Relaxed point defects in Zr7O11N2 (P1)

Each is one defect in a periodic cell, named by the atoms that it adds and removes. Nearby atoms may have rearranged, and its site needn't be the most stable one. Unless it was free, the lattice is the bulk crystal's, which may come from another functional.

Ti in place of one Zr atom (N8O44TiZr27, charge +2), loosely relaxed in r2SCAN:
80
Lattice="5.6535 -1.7176 -7.5088 5.6558 -7.7042 0.0214 -10.5047 -7.7318 -0.0679" pbc="T T T"
Zr 3.2 -9.456 -7.509
Zr 0.57 -11.69 -7.253
Zr 2.901 -3.888 -7.287
O -0.416 -8.26 -7.063
O 7.624 -8.211 -7.068
O 6.863 -5.649 -6.982
O 4.451 -13.398 -6.941
O -3.385 -10.779 -6.734
O -3.294 -8.184 -6.746
O 4.832 -8.11 -6.678
O 4.668 -10.773 -6.642
O 1.933 -13.272 -6.393
O 4.362 -5.524 -6.318
O -0.237 -15.861 -6.152
Zr -1.853 -14.388 -6.213
O 4.655 -2.984 -6.228
O 2.215 -10.793 -6.119
Zr 0.563 -6.715 -6.127
O 2.289 -8.26 -5.853
Zr -1.806 -9.504 -5.842
Zr 6.339 -9.495 -5.814
O -0.168 -10.786 -5.461
O 2.274 -3.097 -5.493
Zr 3.562 -12.237 -5.399
Zr 6.009 -4.444 -5.414
Zr -4.367 -7.135 -5.029
Zr 3.852 -7.05 -5.008
O -0.32 -13.55 -4.932
O 2.135 -5.953 -4.802
O -2.847 -13.28 -4.652
O -0.398 -5.598 -4.569
Zr 1.339 -9.746 -4.495
O 7.917 -8.246 -4.483
Zr 3.862 -1.909 -4.492
O -0.068 -8.243 -4.426
O -2.707 -8.262 -4.272
O 5.765 -10.8 -4.228
O -2.423 -10.743 -4.244
O 5.299 -8.345 -4.224
O -2.927 -5.756 -3.892
O 5.168 -5.781 -3.868
O -5.059 -10.968 -3.821
O 3.095 -10.862 -3.754
Zr -1.219 -12.346 -3.506
N -5.306 -8.356 -3.475
Zr 1.29 -4.672 -3.47
Zr -1.273 -7.023 -3.131
Zr 6.824 -6.994 -3.145
O 0.624 -10.687 -2.787
Zr -3.617 -9.575 -2.81
O 3.013 -2.988 -2.811
Zr 4.773 -9.771 -2.738
N 3.107 -8.315 -2.483
O 0.484 -13.246 -2.31
N -2.076 -13.899 -2.177
Zr -5.943 -12.166 -2.223
O 2.855 -5.525 -2.181
Zr -3.496 -4.415 -2.2
N 0.388 -6.197 -2.082
O -1.786 -11.247 -1.806
O -1.543 -8.59 -1.763
O 0.567 -3.488 -1.824
O 0.867 -0.899 -1.795
Zr -5.875 -7.308 -1.617
O -4.68 -13.706 -1.415
O -4.262 -11.118 -1.407
Ti 2.029 -7.091 -1.419
O -2.258 -5.99 -1.343
O -1.829 -3.39 -1.325
N 3.789 -8.338 -1.168
N -4.158 -8.466 -1.003
Zr -0.246 -10.259 -0.811
Zr 2.213 -2.553 -0.828
Zr -2.864 -12.585 -0.651
Zr -0.469 -4.869 -0.596
O -6.832 -8.826 -0.485
O 1.206 -8.741 -0.407
N -6.658 -11.479 -0.24
N -4.238 -3.758 -0.169
Zr 5.614 -7.658 -0.054

Ti in place of one Zr atom (N8O44TiZr27, charge +4), loosely relaxed in r2SCAN:
80
Lattice="5.6535 -1.7176 -7.5088 5.6558 -7.7042 0.0214 -10.5047 -7.7318 -0.0679" pbc="T T T"
Zr 0.872 -17.084 -7.543
Zr 3.206 -9.416 -7.495
Zr 0.55 -11.711 -7.281
O -0.473 -8.281 -7.08
O 7.475 -8.075 -7.119
O 4.427 -13.37 -6.975
O 6.88 -5.488 -6.937
Zr 2.812 -4.344 -6.904
O -3.249 -10.643 -6.789
O -3.307 -8.088 -6.677
O 4.667 -10.749 -6.633
O 4.794 -8.09 -6.601
O 1.941 -13.216 -6.403
O 4.383 -5.6 -6.346
O 4.735 -3.027 -6.253
Zr -1.84 -14.372 -6.241
Zr 0.493 -6.721 -6.163
O -0.27 -15.881 -6.14
O 2.189 -10.751 -6.129
Zr -1.79 -9.37 -5.764
Zr 6.29 -9.425 -5.762
O 2.256 -8.172 -5.71
O 2.292 -2.908 -5.605
O -0.243 -10.757 -5.496
Zr 3.559 -12.2 -5.411
Zr -4.183 -11.961 -5.345
O 2.166 -5.577 -5.184
Zr 1.272 -14.776 -4.968
O -0.294 -13.477 -5.029
Zr 3.848 -6.931 -4.969
O -2.755 -13.359 -4.628
O -0.389 -5.622 -4.577
Zr 3.841 -1.909 -4.551
Zr 1.283 -9.754 -4.544
O -0.158 -8.255 -4.465
O 7.823 -8.273 -4.494
O -2.639 -10.86 -4.329
O 5.802 -10.793 -4.236
O -2.721 -8.287 -4.193
O 5.155 -8.314 -4.105
O -2.909 -5.743 -3.903
O 5.302 -5.722 -3.927
O -5.166 -10.914 -3.777
O 3.098 -10.828 -3.741
Zr -1.205 -12.392 -3.485
N -5.344 -8.318 -3.491
Zr 1.297 -4.729 -3.45
Zr -1.308 -6.996 -3.11
Zr 6.826 -6.997 -3.131
O 2.91 -3.166 -2.878
O 0.64 -10.626 -2.789
Zr -3.711 -9.573 -2.794
Zr 4.87 -9.851 -2.704
O 2.929 -5.866 -2.607
O 0.499 -13.241 -2.423
N -2.073 -13.872 -2.15
N 3.172 -8.452 -2.232
Zr 4.5 -4.507 -2.207
Zr -3.49 -4.371 -2.212
N 0.387 -6.185 -2.083
O -1.81 -11.184 -1.87
O 0.568 -3.569 -1.832
O 0.864 -0.947 -1.778
O -1.494 -8.518 -1.696
Zr -5.868 -7.309 -1.648
O -4.704 -13.761 -1.417
O -4.304 -11.147 -1.427
N 3.833 -8.051 -1.267
Ti 1.878 -7.127 -1.326
O -2.232 -5.924 -1.326
O -1.849 -3.27 -1.226
N -4.14 -8.452 -1.014
Zr -0.28 -10.199 -0.857
Zr 2.213 -2.541 -0.878
Zr -2.88 -12.525 -0.655
O -6.749 -8.936 -0.686
O 1.238 -8.735 -0.48
Zr -0.429 -4.839 -0.525
N -6.702 -11.577 -0.333
N -4.326 -3.836 -0.24

Ti in place of one Zr atom (N8O44TiZr27, charge -2, atomic moments summing to 1.7 μB), loosely relaxed in r2SCAN:
80
Lattice="5.6535 -1.7176 -7.5088 5.6558 -7.7042 0.0214 -10.5047 -7.7318 -0.0679" pbc="T T T"
Zr -4.842 -9.446 -7.566
Zr 3.222 -9.468 -7.512
Zr 0.623 -11.713 -7.213
O -0.535 -8.16 -7.157
Zr 2.973 -3.948 -7.209
O 7.601 -8.251 -7.056
O 4.409 -13.275 -6.872
O 6.86 -5.691 -6.945
O -3.387 -10.827 -6.682
O 4.849 -10.642 -6.744
O -3.238 -8.193 -6.675
O 4.801 -8.064 -6.625
O 1.691 -13.406 -6.521
O 4.361 -5.487 -6.357
Zr -1.856 -14.407 -6.192
Zr 0.531 -6.676 -6.196
O -0.229 -15.855 -6.137
O 2.347 -10.819 -6.089
O 2.166 -8.184 -6.116
O 4.664 -2.986 -6.064
Zr -1.72 -9.437 -5.743
Zr 6.318 -9.387 -5.719
O -0.14 -10.762 -5.549
O 2.204 -3.031 -5.508
Zr 5.963 -4.508 -5.396
Ti 3.968 -11.903 -5.175
Zr 1.348 -14.749 -5.006
Zr 3.706 -7.126 -4.974
O 2.142 -5.805 -4.951
O -0.356 -13.56 -4.903
O -2.854 -13.248 -4.624
O -0.323 -5.679 -4.558
Zr 1.466 -9.678 -4.507
O -0.187 -8.294 -4.531
O 7.945 -8.2 -4.447
Zr 3.889 -1.875 -4.433
O 5.604 -10.797 -4.206
O -2.318 -10.685 -4.166
O 5.37 -8.281 -4.169
O -2.739 -8.24 -4.233
O 5.139 -5.778 -3.864
O -2.913 -5.726 -3.945
O -4.992 -10.97 -3.785
O 3.005 -10.852 -3.607
Zr -1.186 -12.33 -3.473
N -5.3 -8.351 -3.45
Zr 1.199 -4.675 -3.474
N 2.772 -8.289 -3.432
Zr -1.315 -6.959 -3.167
Zr 6.814 -6.954 -3.069
O 0.564 -10.746 -2.867
Zr -3.597 -9.55 -2.775
O 3.085 -2.911 -2.777
Zr 4.446 -9.562 -2.738
O 0.502 -13.3 -2.346
O 2.902 -5.509 -2.331
N -2.063 -13.886 -2.163
Zr -5.908 -12.139 -2.216
Zr -3.504 -4.451 -2.221
N 0.363 -6.194 -2.106
O -1.751 -11.291 -1.763
O -1.589 -8.617 -1.799
O 0.645 -3.509 -1.807
O 0.946 -0.845 -1.727
Zr -5.903 -7.334 -1.61
Zr 2.217 -7.299 -1.583
O -4.687 -13.714 -1.375
O -4.209 -11.104 -1.421
O -2.255 -6.006 -1.367
O -1.819 -3.411 -1.325
N -4.158 -8.464 -0.969
N 3.956 -8.451 -0.959
Zr -0.247 -10.268 -0.807
Zr 2.199 -2.545 -0.801
O 1.338 -8.903 -0.646
Zr -0.444 -4.869 -0.632
Zr -2.796 -12.555 -0.529
O -6.828 -8.842 -0.514
N -6.673 -11.509 -0.243
N -4.259 -3.789 -0.214

Ti in place of one Zr atom (N8O44TiZr27, charge -4, atomic moments summing to 1.7 μB), loosely relaxed in r2SCAN:
80
Lattice="5.6535 -1.7176 -7.5088 5.6558 -7.7042 0.0214 -10.5047 -7.7318 -0.0679" pbc="T T T"
Zr 3.249 -9.441 -7.526
Ti 5.649 -1.777 -7.456
Zr 0.52 -11.649 -7.208
Zr 3.064 -3.971 -7.217
O -0.418 -8.266 -7.085
O 7.555 -8.151 -7.12
O 4.435 -13.43 -6.993
O 6.803 -5.543 -6.884
O 4.672 -10.833 -6.67
O -3.226 -10.735 -6.726
O -3.237 -8.072 -6.731
O 4.856 -8.194 -6.649
O 4.124 -5.7 -6.52
O 1.91 -13.219 -6.394
Zr -1.824 -14.428 -6.282
Zr 0.565 -6.677 -6.168
O -0.284 -15.921 -6.12
O 2.237 -10.708 -6.093
O 2.21 -8.145 -6.135
O 4.728 -3.174 -6.001
Zr -1.777 -9.424 -5.894
Zr 6.399 -9.382 -5.667
Zr 3.518 -12.251 -5.457
O -0.201 -10.709 -5.494
O 2.265 -3.084 -5.519
Zr -4.146 -11.973 -5.184
Zr -4.361 -7.199 -5.094
O -0.298 -13.556 -4.969
Zr 3.765 -7.07 -5.018
O 2.072 -5.868 -4.867
O -2.785 -13.519 -4.686
O -0.424 -5.491 -4.623
O 7.904 -8.338 -4.497
O -0.063 -8.157 -4.468
Zr 3.88 -1.936 -4.495
Zr 1.483 -9.586 -4.449
O -2.537 -10.88 -4.333
O -2.674 -8.343 -4.269
O 5.362 -8.178 -4.193
O 5.78 -10.645 -4.127
O 5.074 -5.659 -3.984
O -2.94 -5.821 -3.917
O 3.101 -10.981 -3.771
O -5.055 -10.82 -3.663
Zr -1.349 -12.483 -3.464
N -5.265 -8.295 -3.461
Zr 1.275 -4.588 -3.47
N 2.828 -8.334 -3.421
Zr -1.24 -6.966 -3.151
Zr 6.738 -6.884 -3.04
O 0.739 -10.553 -2.754
O 2.997 -2.997 -2.839
Zr -3.6 -9.521 -2.746
Zr 4.562 -9.502 -2.677
O 0.456 -13.175 -2.333
O 2.926 -5.547 -2.294
Zr -5.862 -12.171 -2.24
N 0.353 -6.152 -2.157
Zr -3.477 -4.407 -2.231
N -2.019 -14.069 -2.086
O -1.755 -11.216 -1.871
O -1.534 -8.564 -1.795
O 0.657 -3.566 -1.768
O 0.829 -0.923 -1.816
Zr -5.827 -7.281 -1.635
Zr 2.232 -7.338 -1.581
O -2.26 -5.986 -1.355
O -1.789 -3.387 -1.419
O -4.766 -13.758 -1.342
O -4.273 -11.026 -1.318
N -4.116 -8.457 -0.987
N 3.897 -8.439 -0.915
Zr -2.948 -12.603 -0.764
Zr -0.204 -10.287 -0.821
Zr 2.138 -2.493 -0.824
O -6.772 -8.841 -0.58
Zr -0.399 -4.844 -0.558
O 1.245 -8.816 -0.48
N -6.689 -11.465 -0.249
N -4.24 -3.793 -0.216

Ti in place of one Zr atom (N8O44TiZr27, charge -3, atomic moments summing to 0.9 μB), loosely relaxed in r2SCAN:
80
Lattice="5.6535 -1.7176 -7.5088 5.6558 -7.7042 0.0214 -10.5047 -7.7318 -0.0679" pbc="T T T"
Zr 3.214 -9.507 -7.514
Zr 5.642 -1.725 -7.505
Zr 0.582 -11.737 -7.223
O -0.532 -8.177 -7.164
Zr 2.955 -3.9 -7.218
O 7.548 -8.248 -7.007
O 6.851 -5.695 -6.959
O 4.39 -13.249 -6.869
O -3.398 -10.83 -6.692
O 4.84 -10.683 -6.707
O -3.232 -8.191 -6.666
O 4.736 -8.095 -6.631
O 1.698 -13.397 -6.527
O 4.344 -5.498 -6.358
Zr 0.581 -6.711 -6.256
Zr -1.893 -14.434 -6.208
O -0.24 -15.87 -6.147
O 2.136 -8.211 -6.107
O 4.653 -2.996 -6.068
O 2.362 -10.846 -6.04
Zr 6.335 -9.355 -5.764
Zr -1.715 -9.405 -5.692
O -0.155 -10.773 -5.565
O 2.21 -2.987 -5.506
Zr 5.946 -4.529 -5.427
Zr 3.973 -11.971 -5.094
Zr 1.321 -14.786 -5.028
Zr 3.695 -7.119 -4.969
O 2.118 -5.821 -4.953
O -0.365 -13.577 -4.912
O -2.863 -13.251 -4.631
O -0.334 -5.802 -4.633
Zr 1.438 -9.631 -4.468
O -0.201 -8.339 -4.515
O 7.965 -8.193 -4.419
Zr 3.876 -1.909 -4.425
O 5.55 -10.879 -4.258
O -2.315 -10.68 -4.15
O 5.391 -8.309 -4.189
O -2.748 -8.213 -4.199
O -2.986 -5.684 -4.041
O 5.134 -5.806 -3.864
O -5.008 -10.996 -3.798
O 3.018 -10.806 -3.624
Zr -1.166 -12.344 -3.48
N -5.302 -8.366 -3.456
N 2.796 -8.283 -3.423
Zr 1.103 -4.801 -3.379
Zr 6.819 -6.955 -3.084
Zr -1.302 -6.897 -3.084
O 0.567 -10.755 -2.866
Zr -3.61 -9.563 -2.77
O 3.092 -2.94 -2.764
Zr 4.447 -9.479 -2.663
O -5.13 -5.603 -2.366
O 2.887 -5.604 -2.298
N -2.057 -13.9 -2.171
Zr -5.962 -12.183 -2.228
Zr -3.427 -4.462 -2.239
N 0.407 -6.333 -2.016
O -1.741 -11.316 -1.761
O -1.628 -8.653 -1.775
O 0.65 -3.521 -1.82
O 0.884 -0.867 -1.762
Zr -5.905 -7.338 -1.622
Ti 2.209 -7.347 -1.628
O -4.657 -13.712 -1.371
O -4.234 -11.126 -1.437
O -2.363 -6.066 -1.298
O -1.853 -3.326 -1.293
N -4.187 -8.489 -0.951
N 3.939 -8.391 -0.944
Zr -0.221 -10.256 -0.847
Zr 2.182 -2.565 -0.79
O 1.346 -8.873 -0.657
Zr -0.506 -4.9 -0.717
Zr -2.839 -12.561 -0.563
O -6.836 -8.868 -0.565
N -6.684 -11.527 -0.245
N -4.264 -3.782 -0.228

Ti in place of one Zr atom (N8O44TiZr27, charge -1, atomic moments summing to 0.9 μB), loosely relaxed in r2SCAN:
80
Lattice="5.6535 -1.7176 -7.5088 5.6558 -7.7042 0.0214 -10.5047 -7.7318 -0.0679" pbc="T T T"
Zr 11.278 -9.424 -7.483
Zr 0.585 -11.736 -7.208
O -0.54 -8.155 -7.161
Zr 2.962 -3.925 -7.216
O 7.54 -8.237 -7.062
O 4.416 -13.245 -6.854
O 6.858 -5.679 -6.95
O -3.408 -10.82 -6.691
O 4.795 -10.662 -6.724
O -3.254 -8.185 -6.672
O 4.758 -8.081 -6.628
O 1.767 -13.358 -6.469
O 4.368 -5.493 -6.344
Zr -1.876 -14.424 -6.215
Zr 0.56 -6.698 -6.21
O -0.235 -15.855 -6.136
O 2.146 -8.192 -6.107
O 4.643 -2.989 -6.06
O 2.348 -10.8 -6.045
Zr 6.362 -9.366 -5.779
Zr -1.749 -9.445 -5.742
O -0.154 -10.758 -5.552
O 2.184 -3.034 -5.494
Zr 5.957 -4.51 -5.394
Zr 3.931 -11.967 -5.199
Zr 1.313 -14.778 -5.015
Zr 3.714 -7.119 -4.956
O 2.14 -5.815 -4.971
O -0.356 -13.556 -4.932
O -2.856 -13.265 -4.633
O -0.321 -5.705 -4.556
Zr 1.439 -9.637 -4.457
O -0.208 -8.312 -4.524
O 7.932 -8.22 -4.461
Zr 3.862 -1.914 -4.42
O 5.497 -10.914 -4.241
O -2.344 -10.695 -4.164
O 5.368 -8.342 -4.192
O -2.769 -8.238 -4.214
O -2.825 -5.693 -3.963
O 5.15 -5.819 -3.86
O -5.022 -11 -3.772
O 3.003 -10.864 -3.619
Zr -1.2 -12.348 -3.491
N -5.326 -8.376 -3.448
N 2.768 -8.283 -3.405
Zr 1.257 -4.741 -3.41
Zr -1.274 -7.017 -3.133
Zr 6.814 -6.98 -3.09
O 0.56 -10.736 -2.848
Zr -3.639 -9.577 -2.779
O 3.041 -2.976 -2.79
Zr 4.446 -9.523 -2.686
O 0.526 -13.333 -2.4
O 2.901 -5.593 -2.318
N -2.066 -13.909 -2.175
Zr -5.948 -12.188 -2.208
Zr -3.523 -4.447 -2.19
N 0.356 -6.201 -2.092
O -1.736 -11.328 -1.752
O -1.591 -8.637 -1.791
O 0.642 -3.527 -1.815
O 0.875 -0.875 -1.752
Zr -5.92 -7.34 -1.612
Ti 2.195 -7.344 -1.619
O -4.665 -13.717 -1.369
O -4.227 -11.129 -1.409
O -2.271 -6.026 -1.379
O -1.816 -3.421 -1.326
N -4.178 -8.485 -0.955
N 3.919 -8.449 -0.953
Zr -0.23 -10.24 -0.841
Zr 2.179 -2.55 -0.803
Zr -2.843 -12.579 -0.564
O 1.33 -8.875 -0.6
Zr -0.426 -4.881 -0.61
O -6.848 -8.85 -0.529
N -6.682 -11.513 -0.246
N -4.275 -3.809 -0.239
Zr -2.461 -7.737 -0.025

Ti in place of one Zr atom (N8O44TiZr27, charge +1, atomic moments summing to 0.7 μB), loosely relaxed in r2SCAN:
80
Lattice="5.6535 -1.7176 -7.5088 5.6558 -7.7042 0.0214 -10.5047 -7.7318 -0.0679" pbc="T T T"
Zr 0.554 -11.68 -7.261
Zr 2.976 -3.923 -7.249
O -0.504 -8.188 -7.081
O 7.506 -8.199 -7.05
O 4.449 -13.344 -6.996
O 6.857 -5.619 -6.923
O -3.378 -10.759 -6.687
O 4.768 -10.738 -6.702
O -3.259 -8.127 -6.677
O 4.749 -8.118 -6.629
O 1.942 -13.213 -6.365
O 4.356 -5.506 -6.329
Zr -1.9 -14.448 -6.237
Zr 0.567 -6.653 -6.182
O -0.232 -15.875 -6.148
O 2.289 -10.698 -6.129
O 2.168 -8.14 -6.09
O 4.664 -3.017 -6.103
Zr -1.748 -9.46 -5.784
Zr 6.315 -9.366 -5.723
O -0.135 -10.743 -5.557
O 2.201 -3.024 -5.574
Zr 3.587 -12.192 -5.424
Zr 5.989 -4.473 -5.366
Zr -4.338 -7.114 -5.032
Zr 3.707 -7.069 -4.978
O -0.313 -13.567 -4.949
O 2.105 -5.81 -4.898
O -2.837 -13.319 -4.623
O -0.408 -5.557 -4.623
Zr 1.426 -9.628 -4.479
O -0.211 -8.267 -4.5
Zr 3.81 -1.973 -4.474
O 7.913 -8.25 -4.448
O -2.293 -10.809 -4.246
O -2.867 -8.367 -4.17
O 5.323 -8.222 -4.173
O 5.693 -10.711 -4.143
O -2.9 -5.789 -3.934
O 5.16 -5.714 -3.851
O 3.058 -10.934 -3.731
O -4.98 -10.836 -3.744
Zr -1.139 -12.403 -3.514
N -5.57 -8.176 -3.491
N 2.733 -8.316 -3.366
Zr 1.215 -4.649 -3.433
Zr -1.25 -6.983 -3.157
Zr 6.81 -6.965 -3.093
O 0.588 -10.723 -2.856
Zr 4.512 -9.601 -2.756
O 3.001 -3.08 -2.849
Zr -3.247 -9.813 -2.656
O 0.505 -13.248 -2.311
Zr -5.957 -12.168 -2.208
O 2.936 -5.691 -2.237
Zr -3.474 -4.429 -2.195
N -2.047 -13.857 -2.145
N 0.337 -6.15 -2.146
O -1.829 -11.173 -1.824
O -1.523 -8.611 -1.795
O 0.64 -3.515 -1.766
O 0.901 -0.879 -1.755
Ti 2.36 -7.43 -1.674
Zr -5.887 -7.275 -1.524
O -4.655 -13.735 -1.382
O -4.24 -11.2 -1.356
O -2.272 -6.005 -1.357
O -1.798 -3.387 -1.35
N -4.165 -8.509 -1.09
N 3.907 -8.358 -0.991
Zr -0.172 -10.218 -0.86
Zr 2.171 -2.531 -0.79
O 1.347 -8.822 -0.718
Zr -2.846 -12.613 -0.604
Zr -0.384 -4.904 -0.607
O -6.837 -8.824 -0.502
N -6.682 -11.487 -0.251
N -4.229 -3.755 -0.212
Zr -4.854 -15.42 -0.05
Zr -2.435 -7.707 -0.037

Ti in place of one Zr atom (N8O44TiZr27, charge +3, atomic moments summing to 0.7 μB), loosely relaxed in r2SCAN:
80
Lattice="5.6535 -1.7176 -7.5088 5.6558 -7.7042 0.0214 -10.5047 -7.7318 -0.0679" pbc="T T T"
Zr 3.197 -9.453 -7.517
Zr 0.571 -11.699 -7.273
Zr 2.883 -3.925 -7.254
O -0.422 -8.263 -7.067
O 7.586 -8.183 -7.046
O 6.867 -5.627 -6.977
O 4.453 -13.391 -6.944
O -3.368 -10.761 -6.737
O -3.296 -8.181 -6.735
O 4.835 -8.095 -6.679
O 4.68 -10.76 -6.639
O 1.936 -13.276 -6.396
O 4.363 -5.504 -6.336
O -0.244 -15.861 -6.151
Zr -1.842 -14.37 -6.204
O 4.663 -2.982 -6.232
O 2.214 -10.803 -6.141
Zr 0.552 -6.72 -6.131
O 2.287 -8.261 -5.85
Zr -1.799 -9.484 -5.824
Zr 6.318 -9.486 -5.789
O -0.179 -10.799 -5.475
O 2.267 -3.081 -5.509
Zr 3.566 -12.231 -5.401
Zr 6.039 -4.42 -5.404
Zr 3.861 -7.026 -5.057
Zr -4.376 -7.124 -5.021
O -0.319 -13.538 -4.94
O 2.146 -5.943 -4.826
O -2.84 -13.284 -4.647
O -0.394 -5.608 -4.561
Zr 1.321 -9.763 -4.537
O 7.89 -8.26 -4.474
Zr 3.857 -1.911 -4.496
O -0.086 -8.254 -4.439
O -2.443 -10.749 -4.252
O -2.711 -8.255 -4.261
O 5.782 -10.817 -4.223
O 5.242 -8.353 -4.203
O 5.175 -5.784 -3.889
O -2.925 -5.745 -3.894
O -5.073 -10.966 -3.815
O 3.091 -10.835 -3.761
Zr -1.226 -12.345 -3.505
N -5.321 -8.355 -3.479
Zr 1.311 -4.695 -3.465
Zr -1.286 -7.024 -3.134
Zr 6.828 -6.992 -3.138
O 0.639 -10.658 -2.786
Zr -3.632 -9.581 -2.816
O 2.991 -3.057 -2.829
Zr 4.826 -9.806 -2.729
N 3.149 -8.352 -2.362
O 0.483 -13.231 -2.319
N -2.077 -13.895 -2.174
Zr -5.94 -12.185 -2.228
O 2.886 -5.633 -2.205
Zr -3.496 -4.405 -2.214
N 0.389 -6.194 -2.068
O -1.786 -11.235 -1.811
O -1.525 -8.578 -1.755
O 0.577 -3.508 -1.824
O 0.87 -0.912 -1.794
Zr -5.871 -7.304 -1.62
O -4.686 -13.73 -1.41
O -4.264 -11.134 -1.415
Ti 1.961 -7.048 -1.341
O -2.255 -5.977 -1.346
O -1.831 -3.37 -1.329
N 3.789 -8.321 -1.173
N -4.152 -8.468 -1.015
Zr -0.251 -10.249 -0.819
Zr 2.224 -2.551 -0.831
Zr -2.856 -12.577 -0.65
Zr -0.479 -4.848 -0.591
O -6.818 -8.842 -0.518
O 1.226 -8.736 -0.438
N -6.663 -11.5 -0.259
N -4.233 -3.75 -0.158
Zr -4.845 -15.382 -0.088

Ti in place of one Zr atom (N8O44TiZr27), loosely relaxed in r2SCAN:
80
Lattice="5.6535 -1.7176 -7.5088 5.6558 -7.7042 0.0214 -10.5047 -7.7318 -0.0679" pbc="T T T"
Zr -4.862 -9.438 -7.547
Zr 0.619 -11.751 -7.198
O -0.589 -8.075 -7.179
Zr 2.961 -3.958 -7.186
O 7.623 -8.213 -7.074
O 6.85 -5.67 -6.984
O 4.371 -13.151 -6.768
O -3.406 -10.817 -6.681
O -3.252 -8.199 -6.658
O 4.806 -8.074 -6.667
O 4.806 -10.662 -6.647
O 1.678 -13.44 -6.535
O 4.344 -5.5 -6.357
Zr -1.842 -14.382 -6.207
Zr 0.521 -6.672 -6.171
O -0.231 -15.847 -6.125
O 2.428 -10.894 -6.052
O 2.167 -8.215 -6.114
O 4.636 -2.991 -6.053
Zr 6.401 -9.352 -5.818
Zr -1.73 -9.445 -5.74
O -0.093 -10.698 -5.576
O 2.175 -3.075 -5.452
Zr 5.958 -4.504 -5.402
Ti 4.072 -11.835 -5.188
Zr 1.343 -14.742 -4.994
Zr 3.731 -7.142 -4.983
O -0.348 -13.522 -4.937
O 2.123 -5.862 -4.923
O -2.861 -13.257 -4.641
O -0.361 -5.579 -4.55
Zr 1.483 -9.679 -4.505
O -0.162 -8.25 -4.536
O 7.933 -8.214 -4.478
Zr 3.886 -1.879 -4.419
O 5.492 -10.885 -4.296
O -2.302 -10.69 -4.152
O 5.375 -8.349 -4.208
O -2.741 -8.234 -4.212
O -2.853 -5.686 -3.992
O 5.139 -5.812 -3.874
O -4.996 -10.98 -3.778
O 3.106 -10.902 -3.697
Zr -1.226 -12.383 -3.468
Zr 1.277 -4.669 -3.458
N -5.314 -8.359 -3.434
N 2.794 -8.321 -3.419
Zr -1.304 -6.971 -3.173
Zr 6.807 -6.98 -3.093
O 0.657 -10.672 -2.819
Zr -3.618 -9.549 -2.774
O 3.044 -2.956 -2.793
Zr 4.478 -9.538 -2.673
O 0.513 -13.308 -2.396
O 2.919 -5.532 -2.314
Zr -3.513 -4.445 -2.25
N -2.076 -13.924 -2.181
Zr -5.89 -12.148 -2.205
N 0.369 -6.161 -2.128
O 0.6 -3.474 -1.862
O -1.566 -8.618 -1.781
O 0.865 -0.864 -1.752
O -1.665 -11.367 -1.72
Zr -5.914 -7.327 -1.599
Zr 2.201 -7.313 -1.606
O -4.675 -13.716 -1.366
O -4.173 -11.118 -1.424
O -2.264 -6.014 -1.395
O -1.854 -3.403 -1.333
N -4.175 -8.472 -0.944
N 3.919 -8.456 -0.934
Zr -0.233 -10.254 -0.797
Zr 2.189 -2.528 -0.817
Zr -0.455 -4.855 -0.641
Zr -2.797 -12.587 -0.521
O -6.855 -8.822 -0.504
O 1.283 -8.818 -0.495
N -6.668 -11.488 -0.262
N -4.283 -3.794 -0.203
Zr -2.454 -7.757 -0.026

Ti in place of one Zr atom (N8O44TiZr27, charge +4), loosely relaxed in HSE06:
80
Lattice="5.6535 -1.7176 -7.5088 5.6558 -7.7042 0.0214 -10.5047 -7.7318 -0.0679" pbc="T T T"
Zr 0.878 -17.082 -7.535
Zr 3.216 -9.422 -7.5
Zr 0.558 -11.703 -7.293
O -0.481 -8.278 -7.08
O 7.475 -8.073 -7.124
O 4.43 -13.36 -6.97
O 6.879 -5.482 -6.933
Zr 2.805 -4.349 -6.903
O -3.244 -10.639 -6.784
O -3.312 -8.091 -6.669
O 4.669 -10.75 -6.639
O 4.798 -8.086 -6.607
O 1.944 -13.215 -6.408
O 4.379 -5.595 -6.349
Zr -1.839 -14.371 -6.242
Zr 0.486 -6.721 -6.165
O 4.746 -3.024 -6.244
O -0.268 -15.877 -6.129
O 2.193 -10.751 -6.133
Zr -1.795 -9.37 -5.75
Zr 6.294 -9.422 -5.756
O 2.256 -8.171 -5.706
O 2.296 -2.905 -5.613
O -0.239 -10.743 -5.517
Zr 3.559 -12.201 -5.412
Zr -4.18 -11.959 -5.343
O 2.164 -5.58 -5.196
Zr 1.266 -14.774 -4.962
O -0.302 -13.485 -5.024
Zr 3.851 -6.926 -4.98
O -2.76 -13.361 -4.628
Zr 1.281 -9.756 -4.554
O -0.383 -5.624 -4.577
O -0.167 -8.261 -4.471
O 7.819 -8.274 -4.493
Zr 3.842 -1.91 -4.55
O -2.639 -10.861 -4.329
O 5.806 -10.787 -4.232
O -2.726 -8.285 -4.188
O 5.147 -8.315 -4.104
O -2.904 -5.746 -3.908
O 5.303 -5.721 -3.929
O -5.168 -10.918 -3.779
O 3.094 -10.836 -3.741
Zr -1.218 -12.413 -3.475
N -5.343 -8.321 -3.489
Zr 1.298 -4.733 -3.448
Zr -1.302 -6.996 -3.111
Zr 6.821 -6.999 -3.127
O 2.918 -3.164 -2.868
O 0.644 -10.629 -2.795
Zr -3.724 -9.572 -2.802
Zr 4.864 -9.852 -2.704
O 2.923 -5.854 -2.608
O 0.501 -13.248 -2.423
N 3.172 -8.441 -2.223
Zr 4.499 -4.508 -2.202
Zr -3.495 -4.372 -2.214
N -2.079 -13.878 -2.15
N 0.393 -6.183 -2.082
O -1.8 -11.202 -1.861
O 0.564 -3.56 -1.836
O 0.851 -0.949 -1.768
O -1.495 -8.519 -1.697
Zr -5.862 -7.311 -1.641
O -4.69 -13.758 -1.412
O -4.304 -11.146 -1.429
N 3.825 -8.037 -1.26
Ti 1.874 -7.131 -1.325
O -2.224 -5.924 -1.336
O -1.851 -3.27 -1.223
N -4.138 -8.454 -1.018
Zr -0.272 -10.198 -0.859
Zr 2.217 -2.542 -0.874
Zr -2.879 -12.526 -0.651
O -6.739 -8.945 -0.703
O 1.24 -8.74 -0.482
Zr -0.43 -4.837 -0.531
N -6.706 -11.574 -0.334
N -4.327 -3.835 -0.241
